Relaxed structures from a DFT study of AlH(CH3)Br adsorbed on Al-terminated γ-TiAl(110)

They can include metastable forms and reference structures, such as a clean host or a free molecule. Learned potentials proposed many of the starting structures, and made any amorphous part.

A slab (Al49BrCH4Ti36), relaxed in rev-vdW-DF2 with the first 48 atoms held:
91
Lattice="12.1905 0 0 -4.0635 11.2331 0 0 0 25" pbc="T T F"
Al 0 1.404 6
Al 4.064 1.404 6
Al 8.127 1.404 6
Al 0 4.212 6
Al 4.064 4.212 6
Al 8.127 4.212 6
Al 0 7.021 6
Al 4.064 7.021 6
Al 8.127 7.021 6
Al 0 9.829 6
Al 4.064 9.829 6
Al 8.127 9.829 6
Ti 2.032 0 7.404
Ti 6.095 0 7.404
Ti 10.159 0 7.404
Ti 2.032 2.808 7.404
Ti 6.095 2.808 7.404
Ti 10.159 2.808 7.404
Ti -2.032 5.617 7.404
Ti 2.032 5.617 7.404
Ti 6.095 5.617 7.404
Ti -2.032 8.425 7.404
Ti 2.032 8.425 7.404
Ti 6.095 8.425 7.404
Al 0 1.404 8.808
Al 4.064 1.404 8.808
Al 8.127 1.404 8.808
Al 0 4.212 8.808
Al 4.064 4.212 8.808
Al 8.127 4.212 8.808
Al 0 7.021 8.808
Al 4.064 7.021 8.808
Al 8.127 7.021 8.808
Al 0 9.829 8.808
Al 4.064 9.829 8.808
Al 8.127 9.829 8.808
Ti 2.032 0 10.212
Ti 6.095 0 10.212
Ti 10.159 0 10.212
Ti 2.032 2.808 10.212
Ti 6.095 2.808 10.212
Ti 10.159 2.808 10.212
Ti -2.032 5.617 10.212
Ti 2.032 5.617 10.212
Ti 6.095 5.617 10.212
Ti -2.032 8.425 10.212
Ti 2.032 8.425 10.212
Ti 6.095 8.425 10.212
Al -0.001 1.411 11.643
Al 4.067 1.411 11.634
Al 8.124 1.4 11.623
Al -0.003 4.2 11.644
Al 8.122 4.221 11.635
Al -0.003 7.015 11.631
Al 4.066 7.014 11.634
Al 8.128 7.021 11.634
Al -0.001 9.832 11.631
Al 4.06 9.822 11.633
Al 8.13 9.834 11.635
Al 4.074 4.222 11.656
Ti 2.034 0.013 13.046
Ti 6.096 0.002 13.03
Ti 6.121 2.822 13.039
Ti 10.16 5.606 13.045
Ti -2.017 8.431 13.04
Ti 2.009 8.414 13.041
Ti 6.105 8.425 13.031
Ti 6.091 11.227 13.042
Ti 2.064 2.816 13.091
Ti 10.108 2.808 13.064
Ti 2.004 5.6 13.063
Ti 6.125 5.622 13.113
Al 4.029 7.033 14.32
Al -0.01 1.412 14.362
Al 4.084 1.395 14.362
Al 8.117 1.377 14.354
Al -0.026 4.197 14.386
Al -0.012 7.012 14.372
Al 8.159 7.039 14.35
Al 0.002 9.833 14.357
Al 4.053 9.812 14.351
Al 8.136 9.833 14.359
Al 8.174 4.209 14.529
Al 3.999 4.197 14.551
Al 5.919 5.443 15.911
H 4.55 4.305 16.195
Br 7.765 4.062 17.029
H 4.666 7.308 17.242
C 5.618 6.763 17.355
H 6.424 7.516 17.36
H 5.606 6.263 18.335

A slab (Al49BrCH4Ti36), relaxed in rev-vdW-DF2 with the first 48 atoms held:
91
Lattice="12.1905 0 0 -4.0635 11.2331 0 0 0 25" pbc="T T F"
Al 0 1.404 6
Al 4.064 1.404 6
Al 8.127 1.404 6
Al 0 4.212 6
Al 4.064 4.212 6
Al 8.127 4.212 6
Al 0 7.021 6
Al 4.064 7.021 6
Al 8.127 7.021 6
Al 0 9.829 6
Al 4.064 9.829 6
Al 8.127 9.829 6
Ti 2.032 0 7.404
Ti 6.095 0 7.404
Ti 10.159 0 7.404
Ti 2.032 2.808 7.404
Ti 6.095 2.808 7.404
Ti 10.159 2.808 7.404
Ti -2.032 5.617 7.404
Ti 2.032 5.617 7.404
Ti 6.095 5.617 7.404
Ti -2.032 8.425 7.404
Ti 2.032 8.425 7.404
Ti 6.095 8.425 7.404
Al 0 1.404 8.808
Al 4.064 1.404 8.808
Al 8.127 1.404 8.808
Al 0 4.212 8.808
Al 4.064 4.212 8.808
Al 8.127 4.212 8.808
Al 0 7.021 8.808
Al 4.064 7.021 8.808
Al 8.127 7.021 8.808
Al 0 9.829 8.808
Al 4.064 9.829 8.808
Al 8.127 9.829 8.808
Ti 2.032 0 10.212
Ti 6.095 0 10.212
Ti 10.159 0 10.212
Ti 2.032 2.808 10.212
Ti 6.095 2.808 10.212
Ti 10.159 2.808 10.212
Ti -2.032 5.617 10.212
Ti 2.032 5.617 10.212
Ti 6.095 5.617 10.212
Ti -2.032 8.425 10.212
Ti 2.032 8.425 10.212
Ti 6.095 8.425 10.212
Al -0.006 1.373 11.605
Al 4.071 1.408 11.64
Al 0.016 4.21 11.597
Al 4.057 4.21 11.64
Al 0.019 7.042 11.609
Al 4.066 7.023 11.633
Al 0.005 9.844 11.631
Al 4.065 9.846 11.639
Al 8.117 9.794 11.631
Al 8.12 1.438 11.659
Al 8.115 4.221 11.66
Al 8.113 6.981 11.662
Ti 1.979 2.754 12.975
Ti 10.265 2.812 13.032
Ti -1.887 5.62 13.034
Ti 2.026 5.634 12.988
Ti -2.005 8.396 13.041
Ti 6.076 8.388 13.036
Ti 2.027 8.482 13.032
Ti -2.071 11.188 13.022
Ti 6.113 11.225 13.039
Ti 6.104 0.06 13.07
Ti 6.013 2.877 13.192
Ti 5.954 5.584 13.322
Al 8.326 4.213 14.309
Al 8.2 6.978 14.336
Al 0.019 1.366 14.364
Al 3.982 1.372 14.35
Al 8.169 1.455 14.362
Al 0.082 4.205 14.367
Al 0.057 7.042 14.361
Al 3.924 7.067 14.364
Al -0.006 9.848 14.356
Al 8.117 9.769 14.363
Al 4.072 9.857 14.365
Al 3.69 4.125 14.52
H 5.624 6.098 15.089
Al 6.078 4.423 15.772
Br 3.785 4.392 17.02
H 8.25 4.309 17.261
C 7.161 4.305 17.422
H 6.901 3.382 17.965
H 6.912 5.158 18.075

A slab (Al49BrCH4Ti36), relaxed in rev-vdW-DF2 with the first 48 atoms held:
91
Lattice="12.1905 0 0 -4.0635 11.2331 0 0 0 25" pbc="T T F"
Al 0 1.404 6
Al 4.064 1.404 6
Al 8.127 1.404 6
Al 0 4.212 6
Al 4.064 4.212 6
Al 8.127 4.212 6
Al 0 7.021 6
Al 4.064 7.021 6
Al 8.127 7.021 6
Al 0 9.829 6
Al 4.064 9.829 6
Al 8.127 9.829 6
Ti 2.032 0 7.404
Ti 6.095 0 7.404
Ti 10.159 0 7.404
Ti 2.032 2.808 7.404
Ti 6.095 2.808 7.404
Ti 10.159 2.808 7.404
Ti -2.032 5.617 7.404
Ti 2.032 5.617 7.404
Ti 6.095 5.617 7.404
Ti -2.032 8.425 7.404
Ti 2.032 8.425 7.404
Ti 6.095 8.425 7.404
Al 0 1.404 8.808
Al 4.064 1.404 8.808
Al 8.127 1.404 8.808
Al 0 4.212 8.808
Al 4.064 4.212 8.808
Al 8.127 4.212 8.808
Al 0 7.021 8.808
Al 4.064 7.021 8.808
Al 8.127 7.021 8.808
Al 0 9.829 8.808
Al 4.064 9.829 8.808
Al 8.127 9.829 8.808
Ti 2.032 0 10.212
Ti 6.095 0 10.212
Ti 10.159 0 10.212
Ti 2.032 2.808 10.212
Ti 6.095 2.808 10.212
Ti 10.159 2.808 10.212
Ti -2.032 5.617 10.212
Ti 2.032 5.617 10.212
Ti 6.095 5.617 10.212
Ti -2.032 8.425 10.212
Ti 2.032 8.425 10.212
Ti 6.095 8.425 10.212
Al 0.001 1.414 11.634
Al 4.062 1.403 11.634
Al 8.128 1.4 11.631
Al -0.004 4.223 11.638
Al 4.068 4.21 11.636
Al 8.13 4.212 11.641
Al -0.008 7.014 11.647
Al 4.07 7.024 11.635
Al 8.132 7.015 11.637
Al -0.002 9.821 11.637
Al 4.065 9.827 11.636
Al 8.129 9.836 11.624
Ti 10.166 0.011 13.035
Ti 10.168 2.821 13.047
Ti 6.096 5.614 13.042
Ti -2.047 8.419 13.043
Ti 6.119 8.427 13.046
Ti -2.028 11.23 13.039
Ti 2.018 11.224 13.041
Ti 2.029 2.818 13.054
Ti 6.098 2.797 13.057
Ti 2.063 5.621 13.061
Ti 10.11 5.613 13.123
Ti 2.036 8.417 13.06
Al 8.122 1.379 14.346
Al 8.125 9.852 14.344
Al 0.005 1.414 14.367
Al 4.063 1.401 14.363
Al 0.027 4.218 14.358
Al 4.083 4.21 14.378
Al 0.001 7.016 14.361
Al 4.099 7.026 14.378
Al -0.008 9.819 14.368
Al 4.076 9.828 14.356
Al 8.006 4.153 14.508
Al 8.063 7.045 14.505
Al 9.915 5.3 15.901
H 8.512 4.212 16.158
Br 8.432 7.127 17
H -0.472 3.989 17.284
C -1.095 4.886 17.435
H -0.419 5.731 17.646
H 10.474 4.718 18.33

A slab (Al49BrCH4Ti36), relaxed in rev-vdW-DF2 with the first 48 atoms held:
91
Lattice="12.1905 0 0 -4.0635 11.2331 0 0 0 25" pbc="T T F"
Al 0 1.404 6
Al 4.064 1.404 6
Al 8.127 1.404 6
Al 0 4.212 6
Al 4.064 4.212 6
Al 8.127 4.212 6
Al 0 7.021 6
Al 4.064 7.021 6
Al 8.127 7.021 6
Al 0 9.829 6
Al 4.064 9.829 6
Al 8.127 9.829 6
Ti 2.032 0 7.404
Ti 6.095 0 7.404
Ti 10.159 0 7.404
Ti 2.032 2.808 7.404
Ti 6.095 2.808 7.404
Ti 10.159 2.808 7.404
Ti -2.032 5.617 7.404
Ti 2.032 5.617 7.404
Ti 6.095 5.617 7.404
Ti -2.032 8.425 7.404
Ti 2.032 8.425 7.404
Ti 6.095 8.425 7.404
Al 0 1.404 8.808
Al 4.064 1.404 8.808
Al 8.127 1.404 8.808
Al 0 4.212 8.808
Al 4.064 4.212 8.808
Al 8.127 4.212 8.808
Al 0 7.021 8.808
Al 4.064 7.021 8.808
Al 8.127 7.021 8.808
Al 0 9.829 8.808
Al 4.064 9.829 8.808
Al 8.127 9.829 8.808
Ti 2.032 0 10.212
Ti 6.095 0 10.212
Ti 10.159 0 10.212
Ti 2.032 2.808 10.212
Ti 6.095 2.808 10.212
Ti 10.159 2.808 10.212
Ti -2.032 5.617 10.212
Ti 2.032 5.617 10.212
Ti 6.095 5.617 10.212
Ti -2.032 8.425 10.212
Ti 2.032 8.425 10.212
Ti 6.095 8.425 10.212
Al 0.005 1.401 11.636
Al 4.069 1.411 11.637
Al 8.12 1.41 11.646
Al 0.004 4.214 11.636
Al 4.068 4.213 11.642
Al 8.121 4.202 11.638
Al -0.001 7.017 11.633
Al 4.067 7.026 11.63
Al 8.125 7.015 11.636
Al -0.001 9.823 11.623
Al 4.065 9.837 11.637
Al 8.128 9.83 11.636
Ti 2.055 0 13.047
Ti 6.08 0.004 13.04
Ti 2.033 2.811 13.044
Ti 6.105 5.608 13.048
Ti -2.036 8.42 13.038
Ti 2.027 8.432 13.032
Ti 6.103 8.424 13.045
Ti 10.162 0.006 13.061
Ti 6.049 2.814 13.123
Ti 10.187 2.803 13.06
Ti 2.038 5.625 13.056
Ti 10.153 5.606 13.054
Al 4.06 7.046 14.348
Al -0.006 9.806 14.342
Al 0.033 1.401 14.377
Al 8.127 1.404 14.363
Al 0.019 4.215 14.377
Al 8.153 4.205 14.358
Al 0.002 7.018 14.357
Al 8.129 7.017 14.37
Al 4.058 9.838 14.364
Al 8.139 9.831 14.361
Al 4 1.381 14.506
Al 3.944 4.272 14.51
Al 5.852 3.124 15.902
H 4.45 4.212 16.16
Br 4.372 1.292 16.999
H 7.616 4.468 17.302
C 7.03 3.544 17.438
H 7.739 2.722 17.625
H 6.411 3.669 18.341

A slab (Al49BrCH4Ti36), relaxed in rev-vdW-DF2 with the first 48 atoms held:
91
Lattice="12.1905 0 0 -4.0635 11.2331 0 0 0 25" pbc="T T F"
Al 0 1.404 6
Al 4.064 1.404 6
Al 8.127 1.404 6
Al 0 4.212 6
Al 4.064 4.212 6
Al 8.127 4.212 6
Al 0 7.021 6
Al 4.064 7.021 6
Al 8.127 7.021 6
Al 0 9.829 6
Al 4.064 9.829 6
Al 8.127 9.829 6
Ti 2.032 0 7.404
Ti 6.095 0 7.404
Ti 10.159 0 7.404
Ti 2.032 2.808 7.404
Ti 6.095 2.808 7.404
Ti 10.159 2.808 7.404
Ti -2.032 5.617 7.404
Ti 2.032 5.617 7.404
Ti 6.095 5.617 7.404
Ti -2.032 8.425 7.404
Ti 2.032 8.425 7.404
Ti 6.095 8.425 7.404
Al 0 1.404 8.808
Al 4.064 1.404 8.808
Al 8.127 1.404 8.808
Al 0 4.212 8.808
Al 4.064 4.212 8.808
Al 8.127 4.212 8.808
Al 0 7.021 8.808
Al 4.064 7.021 8.808
Al 8.127 7.021 8.808
Al 0 9.829 8.808
Al 4.064 9.829 8.808
Al 8.127 9.829 8.808
Ti 2.032 0 10.212
Ti 6.095 0 10.212
Ti 10.159 0 10.212
Ti 2.032 2.808 10.212
Ti 6.095 2.808 10.212
Ti 10.159 2.808 10.212
Ti -2.032 5.617 10.212
Ti 2.032 5.617 10.212
Ti 6.095 5.617 10.212
Ti -2.032 8.425 10.212
Ti 2.032 8.425 10.212
Ti 6.095 8.425 10.212
Al 0.004 1.415 11.631
Al 4.061 1.4 11.639
Al 8.125 1.398 11.637
Al 0.003 4.22 11.633
Al 4.061 4.209 11.623
Al 8.123 4.203 11.63
Al 4.062 7.032 11.623
Al 8.127 7.009 11.621
Al 0.001 9.821 11.641
Al 4.07 9.827 11.637
Al 8.128 9.836 11.62
Al 0 7.027 11.652
Ti 10.186 0.014 13.038
Ti 2.047 2.824 13.048
Ti 10.15 2.811 13.043
Ti 2.036 5.645 13.044
Ti 6.1 5.608 13.004
Ti -2.094 8.411 13.039
Ti 6.133 8.427 13.026
Ti -2.053 11.227 13.042
Ti 2.039 11.212 13.05
Ti 6.082 2.786 13.051
Ti 10.145 5.607 13.067
Ti 2.06 8.426 13.087
Al -0.066 9.82 14.337
Al 4.131 9.843 14.348
Al 0.007 1.417 14.357
Al 4.052 1.377 14.367
Al 8.133 1.395 14.365
Al 0.01 4.201 14.355
Al 4.077 4.178 14.446
Al 8.097 4.203 14.365
Al 8.099 7.002 14.374
Al 4.158 7.062 14.427
Al 8.122 9.833 14.366
Al -0.16 6.989 14.526
Al 1.834 8.195 15.729
H 0.409 7.12 16.144
Br 4.082 5.598 16.602
C 2.291 8.782 17.553
H 3.266 9.292 17.583
H 1.528 9.489 17.918
H 2.326 7.929 18.247
